Ag4Au2TaNbSe8 (P-4m2)

Ag4Au2TaNbSe8 was built from Ag6TaNbS8 (P-4m2; itself a constructed crystal) by replacing 33.3% of the Ag by Au in an ordered pattern, then replacing S by Se.

Structure relaxed by r2SCAN in our DFT code. Also run on that structure: the hybrid HSE06 (VASP). Relaxed separately: PBEsol (our DFT code).

Computing times, on virtual CPUs of a shared AMD EPYC server
Method | k-points | One run
r2SCAN (our DFT code) | 3×3×4 | 60 s on 2 CPUs
PBEsol (our DFT code) | 3×3×4 | 54 s on 1 CPU
r2SCAN+SOC (our DFT code) | 3×3×4 | 60 s on 6 CPUs
mTASK (VASP) | 3×3×4 | not given
HSE06 (VASP) | 2×2×2 | not given
DD-RSH-CAM (our DFT code) | 2×2×2 | 68 s on 2 CPUs
PBEsol+DMFT (w2dynamics) | 6×4×4 | not given
One run is the wall time to compute the 16-atom cell from scratch, at fixed geometry with those k-points, plus any analysis of its bands, orbitals and charges, which differs between methods. One run of DD-RSH-CAM (our DFT code) leaves out the run for its permittivity. DMFT's k-points and times are for primitive cells, which can have fewer atoms, and one run covers its bands and all the iterations of its loop.

Band gap (eV): r2SCAN gives 1.38, HSE06 gives 2.00, PBEsol gives 1.03
Formation energy (eV/atom): r2SCAN gives −0.454, PBEsol gives −0.353
Volume per atom (Å³): r2SCAN gives 29.31, PBEsol gives 27.86
Mean static permittivity: r2SCAN gives 6.2, PBEsol gives 7.1
Bulk modulus (GPa): PBEsol gives 29
Harmonic-mean electron mass (m_e): r2SCAN gives 0.407, PBEsol gives 0.338

In r2SCAN the gap is indirect; the conduction edge is mainly Ag s and Se s. The hybrid DD-RSH-CAM in our DFT code disagrees on the band gap, giving 2.53 eV. Dynamical mean-field theory (PBEsol+DMFT in w2dynamics; U = 3 eV and J = 0.48 eV on Nb d; a static U of 3 eV on Se p) describes the paramagnet at 600 K. Such results depend on U and J, and a gap is typically 0.6 eV off. The paramagnet is an insulator, whose states are 1% Nb d just below the gap and 50% just above. It has a gap of about 1.3 eV and no large unscreened d moment.

At 0 K, r2SCAN finds no imaginary vibration at the zone centre.

{"space_group": "P-4m2 (No. 115)", "abc_angstrom": [8.832, 8.832, 6.012], "angles": [90, 90, 90], "sites": [["Se", "4j", 0, 0.2316, 0.2635], ["Se", "4k", 0.5, 0.269, 0.2661], ["Nb", "1d", 0, 0, 0.5], ["Au", "1a", 0, 0, 0], ["Au", "1b", 0.5, 0.5, 0], ["Ag", "4i", 0.2488, 0.2488, 0.5], ["Ta", "1c", 0.5, 0.5, 0.5]]}